Relaxed surfaces of Sr3Ga4O9 (Cmm2)

Miller indices refer to the conventional cell with roughly a = 14.6 Å, b = 17.1 Å, c = 5.5 Å. A slab's termination, or an adsorbate's site, needn't be the most stable one. Unless it was free, the lattice is the bulk crystal's, which may come from another functional.

A (131) slab (36 Ga, 81 O and 27 Sr atoms), relaxed in r2SCAN with the first 63 atoms held:
144
Lattice="12.5806 0 0 -6.1263 14.4433 0 0 0 28.0621" pbc="T T F"
O 3.351 9.568 11.788
Ga 8.431 4.111 11.949
Ga 5.851 5.771 11.859
O -2.145 9.914 11.894
Ga -0.437 10.564 11.91
O -0.461 12.427 11.857
Sr -3.069 7.516 12.126
Ga 3.331 7.738 12.064
Sr 6.043 9.823 12.144
Sr 1.736 13.598 12.236
O -0.869 2.706 12.289
O -4.572 11.352 12.253
O 4.857 4.228 12.372
O -0.407 7.244 12.417
Ga -5.142 13.096 12.426
O 5.063 7.311 12.556
O 5.582 12.789 12.612
O 7.49 5.543 12.679
Ga 10.305 1.642 12.79
O 6.461 0.921 13.105
O 1.587 4.616 13.311
Sr -0.853 4.979 13.286
Ga -3.242 10.592 13.278
O 8.917 2.898 13.438
O 0.516 10.044 13.405
Ga 0.478 8.197 13.638
Sr -1.764 13.971 13.688
O -4.333 14.103 13.683
O 2.355 7.574 13.759
O 8.414 9.056 13.882
Sr 1.07 2.061 13.983
Sr 2.825 10.56 14.041
Ga 7.366 1.99 14.228
Ga 4.71 3.78 14.219
Ga 4.872 13.431 14.168
O 11.066 0.83 14.283
O 3.013 13.028 14.293
O 3.587 2.36 14.465
Ga 2.351 5.728 14.479
O -2.515 6.35 14.488
O 5.1 9.926 14.55
O -2.464 11.64 14.522
O 6.391 3.398 14.93
O 4.092 5.332 15.009
Sr 8.027 5.307 15.058
Sr 5.098 7.565 15.061
O -0.52 3.722 15.383
O -0.155 8.135 15.358
O 5.789 12.725 15.629
O 8.103 1.141 15.698
Ga 8.288 8.929 15.701
O 0.293 13.071 15.736
Ga -1.712 7.268 15.791
Ga 2.001 13.721 15.752
Ga 5.768 10.895 15.906
Sr -0.632 10.673 15.968
Sr -4.1 12.98 15.986
O 3.992 0.066 16.095
Sr 10.299 2.312 16.077
O 1.568 5.863 16.131
O 7.295 7.385 16.214
Ga 3.422 1.81 16.267
O 2.03 10.401 16.258
O 7.973 6.813 8.169
Sr -0.879 10.615 8.249
O -2.901 9.487 8.323
O 5.375 8.285 8.386
Sr 7.585 4.581 8.507
O 3.289 14.039 8.465
O 0.397 12.413 8.639
O 9.819 4.09 8.667
O 2.935 9.855 8.781
Ga -3.333 7.889 8.91
Ga 4.707 9.814 8.958
Ga 1.857 13.278 9.142
Ga 6.631 7.442 9.317
Sr 9.479 1.762 9.356
O -2.2 12.286 9.367
O 11.788 1.385 9.567
O -1.928 6.922 9.65
Ga -1.84 5.044 9.85
Sr -4.127 11.036 9.776
O 5.779 10.912 9.879
O 6.771 0.044 10.136
O 6.018 5.832 10.056
Ga -0.82 13.198 10.097
Sr 5.02 13.409 10.112
O -0.039 4.537 10.247
Sr 0.404 7.362 10.173
O 7.859 8.348 10.428
Ga 2.291 10.407 10.381
O 0.51 9.823 10.466
Ga -0.096 2.646 10.568
O 7.671 3.252 10.578
O 2.636 12.177 10.587
Ga 2.327 0.502 10.716
O -4.985 13.618 10.652
O 2.564 6.733 10.844
O 4.049 0.277 11.026
O 1.724 2.179 11.02
Sr 5.754 1.975 11.101
Sr 2.546 4.458 11.146
O 9.62 0.584 11.561
O 9.954 5.031 11.572
O 1.616 1.446 16.485
O 7.47 10.425 16.491
O -2.663 8.668 16.592
Ga 0.212 4.723 16.669
O 8.91 4.051 17.078
Sr 1.508 8.155 17.078
Ga -0.745 13.785 17.11
Sr 6.686 2.801 17.336
O -1.235 6.062 17.313
O 3.858 7.666 17.31
O 2.934 13.111 17.269
Sr 3.613 5.084 17.525
Ga 2.887 11.31 17.534
O 4.206 2.788 17.593
O 4.81 10.678 17.608
O -1.553 12.22 17.749
Ga 9.707 5.405 17.832
Sr 5.16 13.765 17.83
O 6.05 5.276 17.903
O 11.64 1.575 17.955
Ga 0.785 2.14 18.001
Ga 7.002 6.78 18.026
O 1.053 3.969 18.102
Ga 4.789 8.898 18.121
O 6.013 0.59 18.26
O 0.015 9.215 18.608
O -5.303 12.919 18.579
O 8.752 6.608 18.757
O 6.317 8.351 18.886
Sr -2.157 8.473 18.992
Sr 7.422 10.58 18.951
O 2.546 10.605 19.203
O 1.825 1.353 19.408
Ga -4.228 14.022 19.42
Ga 0.766 10.574 19.496
Sr 4.336 1.391 19.595
Ga -1.867 11.936 19.555
O -3.01 10.516 19.704
O -2.651 13.565 20.123
O -0.253 11.67 20.415

A (110) slab (24 Ga, 54 O and 18 Sr atoms), relaxed in r2SCAN:
96
Lattice="11.0753 0 0 0 11.2963 0 0 0 26.5585" pbc="T T F"
O 1.169 10.801 7.512
O 7.448 5.437 8.038
Ga 1.931 0.608 8.594
O 6.7 2.172 8.583
Sr 9.761 5.846 8.61
O 1.38 2.361 8.67
Ga 8.354 1.541 8.814
O 9.125 8.06 8.759
Ga 7.338 3.917 8.917
O 3.807 8.183 8.87
Sr 5.192 6.162 8.956
Sr 10.872 9.67 8.996
O 9.154 3.161 9.054
O 4.104 3.984 9.1
Ga 2.414 3.68 9.249
Sr 5.341 9.92 9.163
O 8.88 11.239 9.317
O 3.574 0.345 9.477
O 0.9 7.837 10.183
Ga 2.682 7.912 10.228
Ga 8.164 7.879 10.25
O 6.379 7.939 10.256
O 1.323 4.467 10.498
O 1.019 0.083 10.598
O 6.67 4.332 10.616
Sr 5.19 2.277 10.689
Sr 10.893 2.418 10.715
O 8.921 6.294 10.989
Ga 8.139 10.974 11.049
O 6.362 11.202 11.01
O 3.478 6.436 11.102
Ga 2.762 11.075 11.065
O 8.778 9.251 11.584
O 3.252 9.341 11.652
Ga 7.902 4.983 11.805
Ga 2.466 5.108 11.825
O 9.073 0.973 11.984
Sr 10.888 7.312 12.231
O 3.537 0.922 12.275
Sr 5.34 7.371 12.349
O 9.116 3.734 12.436
O 3.575 3.771 12.476
O 0.906 2.248 12.921
O 6.43 2.251 13.026
Ga 8.22 2.229 13.067
Ga 2.681 2.298 13.137
Sr -0.001 11.272 13.156
O 6.94 5.645 13.285
O 1.402 5.651 13.273
Sr 5.537 0.024 13.402
Ga 8.219 8.998 13.422
O 0.892 9.046 13.533
Ga 2.683 9.067 13.491
O 6.443 9.048 13.638
O 9.113 7.526 14.083
O 3.578 7.562 14.123
Sr 10.878 3.925 14.209
Sr 5.351 3.984 14.327
O 9.075 10.374 14.283
O 3.535 10.323 14.574
Ga 8.004 6.189 14.734
Ga 2.365 6.313 14.753
O 8.789 1.955 14.906
O 3.24 2.046 14.974
O 0.825 0.095 15.548
Ga 8.3 0.221 15.493
Ga 2.602 0.322 15.51
O 9.016 4.86 15.457
O 3.384 5.002 15.569
Sr 5.355 8.878 15.844
O 1.132 6.964 15.943
Sr 10.727 9.02 15.869
O 6.556 11.213 15.961
O 6.861 6.829 16.061
O 0.841 3.358 16.302
Ga 2.627 3.417 16.309
Ga 8.219 3.384 16.33
O 6.438 3.459 16.376
O 9.112 10.951 17.081
O 3.342 0.057 17.241
Ga 7.952 7.617 17.31
Sr 10.879 1.377 17.395
O 9.641 7.312 17.458
O 3.617 8.135 17.505
Sr 5.334 1.626 17.563
Sr 10.73 5.135 17.603
Ga 1.801 7.379 17.642
O 9.344 3.113 17.688
Ga 2.816 9.756 17.745
O 3.587 3.236 17.799
Sr 4.223 5.45 17.948
O 6.918 8.935 17.888
O 1.162 9.124 17.976
Ga 7.469 10.689 17.965
O 1.91 5.859 18.52
O 6.706 0.496 19.046

A (221) slab (36 Ga, 81 O and 27 Sr atoms), relaxed in r2SCAN with the first 63 atoms held:
144
Lattice="11.2963 0 0 1.7588 15.7218 0 0 0 28.8629" pbc="T T F"
Sr 7.829 8.283 12.042
O 9.522 10.235 11.955
O 6.076 10.763 12.134
Ga 6.772 12.451 12.056
O 11.359 2.266 12.21
O 6.979 2.877 12.16
Sr 4.017 0.477 12.439
O 5.515 13.763 12.388
O 3.002 5.614 12.469
O 2.719 13.528 12.58
Ga 1.583 12.1 12.759
O 11.061 12.887 12.76
O 7.568 5.883 12.932
Ga 3.401 3.88 12.978
O 11.07 5.249 13.036
Ga 9.654 11.574 13.144
Sr 0 0.008 13.204
O 8.146 12.636 13.302
Ga 11.472 3.491 13.501
O 3.825 9.397 13.49
O 9.012 0.842 13.623
Sr 5.226 6.704 13.609
Sr 9.038 14.962 13.667
Ga 6.283 2.786 13.847
Ga 5.469 10.257 13.853
O 2.284 0.421 14.041
O 4.909 4.031 14.041
O 6.528 8.771 14.113
O 5.648 1.031 14.234
O 12.176 8.892 14.234
O 1.994 3.486 14.289
Sr 1.486 6.479 14.283
O 1.985 11.622 14.513
Ga 2.478 9.847 14.641
O 9.231 8.144 14.734
O 10.337 3.301 14.928
O 10.053 11.052 14.874
Sr 4.064 13.581 14.867
Ga 9.034 2.012 14.97
Sr 8.991 5.588 14.998
O 5.487 11.513 15.147
Ga 2.262 1.759 15.221
O 7.54 3.108 15.162
Ga 10.577 9.291 15.192
O 1.696 14.719 15.454
O 3.533 6.602 15.561
Ga 7.586 8.5 15.597
Sr 11.569 12.86 15.753
O 9.522 14.136 15.885
Ga 5.013 0.63 15.986
Sr 7.829 12.184 15.973
O 11.359 6.167 16.14
O 6.979 6.778 16.09
O 6.076 14.664 16.065
O 3.756 1.942 16.318
Sr 4.017 4.378 16.37
O 3.002 9.515 16.4
O 0.96 1.708 16.51
Ga 11.12 0.28 16.689
O 9.302 1.067 16.69
Ga 3.401 7.781 16.908
O 7.568 9.784 16.862
O 11.07 9.15 16.966
Sr 4.708 13.292 8.144
O 2.503 13.994 8.052
O 6.612 14.656 8.452
O 3.301 1.906 8.716
Ga 3.823 0.313 9.226
Sr 1.574 12.138 9.325
Ga 2.109 15.266 9.284
O 11.021 1.186 9.425
O 3.786 5.443 9.699
O 10.518 12.319 9.654
Sr 8.792 10.949 9.844
Sr 5.06 3.064 9.964
Ga 7.795 14.589 9.979
Sr 1.388 2.781 10.078
O 3.995 12.137 10.056
O 6.539 5.002 10.193
Ga 5.273 6.268 10.247
O 4.092 15.106 10.152
O 0.83 5.161 10.347
O 5.281 0.504 10.442
O 7.447 12.793 10.363
O 12.407 14.313 10.592
Ga 2.351 6.117 10.727
O 2.259 7.915 10.762
O 9.29 4.207 10.939
Ga 10.746 13.633 10.896
O 9.391 14.867 10.942
O 5.59 7.808 11.032
Sr 9.236 1.796 11.095
O 9.889 7.272 11.093
Sr 3.882 9.679 11.086
Ga 10.526 5.572 11.237
Ga 4.029 13.519 11.268
O 1.634 10.888 11.444
O 3.432 2.681 11.662
Ga 7.651 4.621 11.65
Sr 11.584 8.831 11.744
Ga 9.682 15.514 17.022
Sr 11.317 3.928 17.101
O 6.398 0.781 17.242
Ga 11.423 7.35 17.472
O 4.001 13.162 17.5
Sr 7.202 3.144 17.638
Sr 5.351 10.502 17.578
O 9.088 4.612 17.816
Ga 6.23 6.754 17.8
O 4.936 8.065 17.844
Ga 5.568 14.185 17.809
O 2.224 4.371 17.968
O 5.703 4.989 18.018
O 6.699 12.765 18.03
O 12.442 12.408 18.071
Ga 2.4 13.643 18.074
O 1.949 7.432 18.158
Sr 1.465 10.054 18.262
O 1.962 15.367 18.403
Sr 2.566 1.969 18.706
O 10.212 14.986 18.743
O 9.322 11.724 18.832
O 10.267 7.307 18.87
Sr 8.606 9.256 18.944
Ga 8.991 6.004 18.973
O 5.458 15.535 18.96
O 7.524 7.058 19.061
Ga 2.303 5.747 19.197
Ga 9.597 13.405 19.261
O 4.792 2.7 19.371
Ga 7.408 12.127 19.614
O 11.424 2.694 19.715
Sr 5.8 0.574 19.769
Sr 9.959 0.888 19.841
Ga 5.033 4.478 19.778
O 6.69 10.547 19.812
O 7.969 2.132 20.036
O 3.817 5.74 20.133
Ga 11.087 4.322 20.323
O 0.873 5.672 20.348
O 8.165 13.681 20.365
O 9.347 4.862 20.642
Ga 7.858 3.78 20.709
O 6.371 4.587 21.06

A (100) slab (24 Ga, 54 O and 18 Sr atoms), relaxed in r2SCAN with the first 39 atoms held:
96
Lattice="5.5376 0 0 0 17.174 0 0 0 28.6116" pbc="T T F"
Sr 5.336 4.967 11.624
Sr 5.336 12.207 11.624
Ga 2.155 0 11.943
O 0.896 7.043 11.863
O 0.896 10.131 11.863
O 3.957 0 11.97
Ga 2.676 6.983 11.966
Ga 2.676 10.191 11.966
O 3.439 3.384 12.105
O 3.555 8.587 12.095
O 3.439 13.79 12.105
O 1.292 0 13.572
Sr 5.016 1.712 13.572
O 0.792 3.939 13.572
Ga 2.579 4.113 13.572
O 3.231 5.964 13.572
Sr 0.011 8.587 13.572
O 3.231 11.21 13.572
Ga 2.579 13.061 13.572
O 0.792 13.235 13.572
Sr 5.016 15.462 13.572
O 3.439 3.384 15.04
O 3.555 8.587 15.049
O 3.439 13.79 15.04
Ga 2.155 0 15.201
O 3.957 0 15.174
Ga 2.676 6.983 15.178
Ga 2.676 10.191 15.178
O 0.896 7.043 15.281
O 0.896 10.131 15.281
Sr 5.336 4.967 15.52
Sr 5.336 12.207 15.52
O 1.291 1.481 15.999
O 1.291 15.693 15.999
Ga 2.425 2.824 16.5
Ga 2.425 14.35 16.5
O 3.585 6.265 16.637
O 3.585 10.909 16.637
Sr 5.216 8.587 17.119
O 3.476 0 7.635
O 3.26 4.716 7.807
O 3.26 12.458 7.807
O 0.872 1.727 7.98
Sr 5.436 3.874 7.968
O 4.016 8.587 7.989
Sr 5.436 13.3 7.968
O 0.872 15.447 7.98
Ga 2.582 1.495 8.105
Ga 2.582 15.679 8.105
Ga 2.313 8.587 8.222
O 1.398 7.093 8.73
O 1.398 10.081 8.73
Ga 2.515 5.654 9.121
Ga 2.515 11.52 9.121
O 3.658 2.243 9.376
O 3.658 14.931 9.376
Sr 5.236 0 9.612
O 1.407 4.288 9.983
Sr 5.259 8.587 9.991
O 1.407 12.886 9.983
Ga 2.411 2.845 10.628
O 3.584 6.235 10.553
O 3.584 10.939 10.553
Ga 2.411 14.329 10.628
O 1.306 1.475 11.163
O 1.306 15.699 11.163
Sr 5.167 0 17.245
O 1.481 4.261 17.364
O 1.481 12.913 17.364
O 3.573 2.185 17.817
O 3.573 14.989 17.817
Ga 2.427 5.787 17.965
Ga 2.427 11.387 17.965
O 1.315 7.118 18.569
O 1.315 10.056 18.569
Sr 5.273 3.503 19.016
Sr 5.273 13.671 19.016
Ga 2.705 1.577 19.34
Ga 2.705 15.597 19.34
O 0.913 1.492 19.419
O 3.985 8.587 19.4
O 0.913 15.682 19.419
O 3.5 5.288 19.456
Ga 2.178 8.587 19.482
O 3.5 11.886 19.456
O 3.578 0 19.684
Sr 5.311 6.803 20.524
Sr 5.311 10.371 20.524
Ga 2.532 4.237 20.616
Ga 2.532 12.937 20.616
O 3.418 2.675 20.707
O 3.418 14.499 20.707
Sr 5.531 0 20.929
O 0.867 4.663 20.882
O 0.867 12.512 20.882
O 1.252 8.587 21.052

A (100) slab (48 Ga, 108 O and 36 Sr atoms), relaxed in r2SCAN with the first 88 atoms held:
192
Lattice="5.5376 0 0 0 34.3481 0 0 0 30.0791" pbc="T T F"
O 3.585 6.265 11.975
O 3.585 10.909 11.975
O 3.585 23.439 11.975
O 3.585 28.083 11.975
Ga 2.425 2.824 12.111
Ga 2.425 14.35 12.111
Ga 2.425 19.998 12.111
Ga 2.425 31.524 12.111
O 1.291 1.481 12.612
O 1.291 15.693 12.612
O 1.291 18.655 12.612
O 1.291 32.867 12.612
Sr 5.336 4.967 13.092
Sr 5.336 12.207 13.092
Sr 5.336 22.141 13.092
Sr 5.336 29.381 13.092
O 0.896 7.043 13.33
O 0.896 10.131 13.33
O 0.896 24.217 13.33
O 0.896 27.305 13.33
Ga 2.155 0 13.411
O 3.957 0 13.438
Ga 2.676 6.983 13.434
Ga 2.676 10.191 13.434
Ga 2.155 17.174 13.411
O 3.957 17.174 13.438
Ga 2.676 24.157 13.434
Ga 2.676 27.365 13.434
O 3.439 3.384 13.572
O 3.555 8.587 13.562
O 3.439 13.79 13.572
O 3.439 20.558 13.572
O 3.555 25.761 13.562
O 3.439 30.964 13.572
O 1.292 0 15.04
Sr 5.016 1.712 15.04
O 0.792 3.939 15.04
Ga 2.579 4.113 15.04
O 3.231 5.964 15.04
Sr 0.011 8.587 15.04
O 3.231 11.21 15.04
Ga 2.579 13.061 15.04
O 0.792 13.235 15.04
Sr 5.016 15.462 15.04
O 1.292 17.174 15.04
Sr 5.016 18.886 15.04
O 0.792 21.113 15.04
Ga 2.579 21.287 15.04
O 3.231 23.138 15.04
Sr 0.011 25.761 15.04
O 3.231 28.384 15.04
Ga 2.579 30.236 15.04
O 0.792 30.409 15.04
Sr 5.016 32.636 15.04
O 3.439 3.384 16.507
O 3.555 8.587 16.517
O 3.439 13.79 16.507
O 3.439 20.558 16.507
O 3.555 25.761 16.517
O 3.439 30.964 16.507
O 3.957 0 16.642
Ga 2.676 6.983 16.645
Ga 2.676 10.191 16.645
O 3.957 17.174 16.642
Ga 2.676 24.157 16.645
Ga 2.676 27.365 16.645
Ga 2.155 0 16.668
O 0.896 7.043 16.749
O 0.896 10.131 16.749
Ga 2.155 17.174 16.668
O 0.896 24.217 16.749
O 0.896 27.305 16.749
Sr 5.336 4.967 16.987
Sr 5.336 12.207 16.987
Sr 5.336 22.141 16.987
Sr 5.336 29.381 16.987
O 1.291 1.481 17.467
O 1.291 15.693 17.467
O 1.291 18.655 17.467
O 1.291 32.867 17.467
Ga 2.425 2.824 17.968
Ga 2.425 14.35 17.968
Ga 2.425 19.998 17.968
Ga 2.425 31.524 17.968
O 3.585 6.265 18.104
O 3.585 10.909 18.104
O 3.585 23.439 18.104
O 3.585 28.083 18.104
O 1.239 8.426 7.642
O 0.897 12.323 7.785
Sr 0.1 33.748 7.766
O 0.901 4.374 7.934
O 3.35 2.278 8.038
O 3.345 14.442 7.954
Sr 5.307 10.292 8.144
Ga 2.509 12.903 8.059
Ga 2.538 3.866 8.221
Sr 5.355 6.63 8.214
O 1.05 31.867 8.643
O 3.396 33.702 8.625
O 3.501 11.771 9.146
O 3.601 17.231 9.115
Ga 2.197 8.517 9.183
O 3.409 22.309 9.156
Sr 0.13 29.637 9.21
O 3.285 30.026 9.17
O 0.878 0.929 9.335
Ga 2.702 0.981 9.282
O 3.562 4.968 9.275
O 4.001 8.397 9.291
Ga 2.725 15.642 9.292
Ga 2.747 31.871 9.3
Sr 5.293 13.813 9.449
O 0.879 18.925 9.441
Sr 5.297 20.954 9.495
O 3.813 27.026 9.546
Sr 5.29 3.07 9.641
O 0.989 15.699 9.585
Ga 2.558 18.58 9.592
Ga 2.31 26.105 9.645
O 1.232 27.597 9.977
O 1.336 7.015 10.11
O 1.357 9.951 10.122
O 1.568 24.6 10.195
Ga 2.714 28.688 10.464
Ga 2.464 5.705 10.635
Ga 2.416 11.397 10.632
Ga 2.519 22.893 10.551
O 3.464 1.858 10.802
O 3.612 14.863 10.81
O 3.623 19.521 10.777
O 3.577 32.245 10.891
Sr 5.256 17.209 11.122
O 1.473 4.202 11.286
O 1.455 12.84 11.312
O 1.507 30.086 11.33
O 1.434 21.525 11.372
Sr 5.121 34.123 11.395
Sr 5.253 8.625 11.548
Sr 5.234 25.801 11.531
Sr 5.253 8.625 18.531
Sr 5.234 25.801 18.548
O 1.434 21.525 18.707
O 1.507 30.086 18.749
Sr 5.121 34.123 18.684
O 1.473 4.202 18.793
O 1.455 12.84 18.767
Sr 5.256 17.209 18.957
O 3.577 32.245 19.188
O 3.464 1.858 19.277
O 3.612 14.863 19.269
O 3.623 19.521 19.302
Ga 2.464 5.705 19.444
Ga 2.416 11.397 19.447
Ga 2.519 22.893 19.528
Ga 2.714 28.688 19.615
O 1.568 24.6 19.884
O 1.336 7.015 19.969
O 1.357 9.951 19.958
O 1.232 27.597 20.102
Sr 5.29 3.07 20.438
Ga 2.31 26.105 20.434
O 0.989 15.699 20.494
Ga 2.558 18.58 20.487
O 3.813 27.026 20.533
Sr 5.293 13.813 20.63
O 0.879 18.925 20.638
Sr 5.297 20.954 20.584
O 0.878 0.929 20.744
Ga 2.702 0.981 20.797
O 3.562 4.968 20.805
O 4.001 8.397 20.788
Ga 2.725 15.642 20.787
Ga 2.747 31.871 20.779
Ga 2.197 8.517 20.896
O 3.501 11.771 20.933
O 3.409 22.309 20.923
Sr 0.13 29.637 20.869
O 3.285 30.026 20.909
O 3.601 17.231 20.964
O 1.05 31.867 21.436
O 3.396 33.702 21.455
Ga 2.538 3.866 21.858
Sr 5.355 6.63 21.865
Sr 5.307 10.292 21.935
O 3.35 2.278 22.041
Ga 2.509 12.903 22.02
O 0.901 4.374 22.146
O 3.345 14.442 22.125
O 0.897 12.323 22.294
Sr 0.1 33.748 22.313
O 1.239 8.426 22.437

A (010) slab (48 Ga, 108 O and 36 Sr atoms), relaxed in r2SCAN:
192
Lattice="11.0753 0 0 0 14.6791 0 0 0 32.574" pbc="T T F"
Sr 10.874 7.34 7.449
O 6.682 0 7.634
O 9.395 5.618 7.595
O 9.395 9.062 7.595
O 9.378 1.611 7.854
O 9.378 13.068 7.854
Ga 7.682 1.443 8.137
Sr 10.64 3.586 8.095
Sr 10.64 11.093 8.095
Ga 7.682 13.236 8.137
O 0.954 5.695 8.922
O 0.954 8.984 8.922
Ga 8.277 5.697 8.989
Ga 8.277 8.982 8.989
O 6.565 5.58 9.19
O 6.565 9.099 9.19
Sr 10.758 0 9.443
O 0.961 2.241 9.516
O 6.702 2.156 9.472
O 0.961 12.438 9.516
O 6.702 12.523 9.472
Ga 2.56 5.714 9.584
Ga 2.56 8.965 9.584
Sr 5.156 0 9.672
O 3.468 4.247 9.966
O 9.114 4.187 9.983
O 3.468 10.432 9.966
O 9.114 10.492 9.983
O 8.969 7.34 10.216
O 3.218 7.34 10.272
Ga 2.313 2.849 10.514
Ga 2.313 11.83 10.514
Ga 7.934 2.951 10.625
Ga 7.934 11.728 10.625
O 3.461 1.464 11.057
O 8.952 1.459 11.135
Sr 5.42 5.4 11.087
Sr 5.42 9.279 11.087
O 3.461 13.215 11.057
O 8.952 13.22 11.135
Sr 10.758 5.468 11.194
Sr 10.758 9.211 11.194
O 0.818 0 11.741
Ga 2.6 0 11.843
O 6.318 0 11.766
Ga 8.121 0 11.891
O 6.983 3.71 12.049
O 1.452 3.807 11.951
Ga 8.149 7.34 11.979
O 1.452 10.872 11.951
O 6.983 10.969 12.049
O 0.834 7.34 12.225
O 6.371 7.34 12.241
Ga 2.613 7.34 12.316
Sr 10.892 2.015 12.594
Sr 10.892 12.664 12.594
Sr 5.34 2.001 12.724
Sr 5.34 12.678 12.724
O 8.995 5.892 12.844
O 8.995 8.787 12.844
O 3.509 5.858 12.86
O 3.509 8.821 12.86
Ga 2.435 4.43 13.43
Ga 2.435 10.249 13.43
Ga 7.983 4.462 13.479
Ga 7.983 10.217 13.479
O 3.251 0 13.674
O 8.761 0 13.72
O 3.558 3.066 13.945
O 3.558 11.613 13.945
O 9.128 3.086 13.963
O 9.128 11.593 13.963
Sr 5.171 7.34 14.527
Sr 10.538 7.34 14.569
Ga 2.664 1.612 14.682
Ga 8.227 1.628 14.697
O 0.886 1.73 14.708
O 0.886 12.949 14.708
Ga 2.664 13.067 14.682
Ga 8.227 13.051 14.697
O 6.445 1.734 14.787
O 1.318 4.949 14.775
O 6.868 4.954 14.836
O 1.318 9.73 14.775
O 6.868 9.725 14.836
O 6.445 12.945 14.787
Ga 2.202 5.723 16.25
O 1.326 7.34 16.235
Ga 2.202 8.956 16.25
Sr 0.009 0 16.252
Sr 5.547 0 16.322
O 3.565 1.495 16.271
O 9.103 1.495 16.303
Sr 5.247 3.561 16.318
Sr 10.785 3.561 16.256
Ga 7.739 5.723 16.325
O 4.003 5.752 16.273
O 9.54 5.752 16.301
O 6.863 7.34 16.339
O 4.003 8.927 16.273
O 9.54 8.927 16.301
Ga 7.739 8.956 16.325
Sr 5.247 11.119 16.318
Sr 10.785 11.119 16.256
O 3.565 13.184 16.271
O 9.103 13.184 16.303
O 1.331 4.954 17.738
O 1.331 9.725 17.738
O 0.907 1.734 17.787
O 6.856 4.949 17.799
O 6.856 9.73 17.799
O 0.907 12.945 17.787
Ga 2.689 1.628 17.877
Ga 8.202 1.612 17.892
O 6.424 1.73 17.866
O 6.424 12.949 17.866
Ga 2.689 13.051 17.877
Ga 8.202 13.067 17.892
Sr 5 7.34 18.005
Sr 10.708 7.34 18.047
O 3.591 3.086 18.611
O 9.095 3.066 18.629
O 3.591 11.593 18.611
O 9.095 11.613 18.629
O 3.224 0 18.854
O 8.789 0 18.9
Ga 7.972 4.43 19.144
Ga 2.445 4.462 19.095
Ga 2.445 10.217 19.095
Ga 7.972 10.249 19.144
O 3.458 5.892 19.73
O 9.046 5.858 19.714
O 3.458 8.787 19.73
O 9.046 8.821 19.714
Sr 10.878 2.001 19.85
Sr 10.878 12.678 19.85
Sr 5.354 2.015 19.98
Sr 5.354 12.664 19.98
O 0.834 7.34 20.333
O 6.372 7.34 20.349
Ga 8.151 7.34 20.258
O 1.446 3.71 20.525
O 1.446 10.969 20.525
O 6.99 3.807 20.623
Ga 2.612 7.34 20.596
O 6.99 10.872 20.623
Ga 2.583 0 20.683
Ga 8.137 0 20.731
O 0.78 0 20.808
O 6.355 0 20.833
O 3.414 1.459 21.439
Sr 5.221 5.468 21.38
Sr 5.221 9.211 21.38
O 3.414 13.22 21.439
O 8.999 1.464 21.517
Sr 10.957 5.4 21.487
Sr 10.957 9.279 21.487
O 8.999 13.215 21.517
Ga 2.397 2.951 21.949
Ga 2.397 11.728 21.949
Ga 7.851 2.849 22.06
Ga 7.851 11.83 22.06
O 8.755 7.34 22.302
O 3.431 7.34 22.358
O 3.576 4.187 22.591
O 9.006 4.247 22.608
O 9.006 10.432 22.608
O 3.576 10.492 22.591
Sr 10.693 0 22.902
Ga 8.098 5.714 22.99
Ga 8.098 8.965 22.99
Sr 5.221 0 23.131
O 1.165 2.156 23.102
O 6.499 2.241 23.059
O 6.499 12.438 23.059
O 1.165 12.523 23.102
O 1.028 5.58 23.384
O 1.028 9.099 23.384
Ga 2.739 5.697 23.585
Ga 2.739 8.982 23.585
O 6.491 5.695 23.652
O 6.491 8.984 23.652
Ga 2.144 1.443 24.437
Ga 2.144 13.236 24.437
Sr 5.102 3.586 24.479
Sr 5.102 11.093 24.479
O 3.84 1.611 24.72
O 3.84 13.068 24.72
O 1.144 0 24.94
O 3.858 5.618 24.979
O 3.858 9.062 24.979
Sr 5.336 7.34 25.125
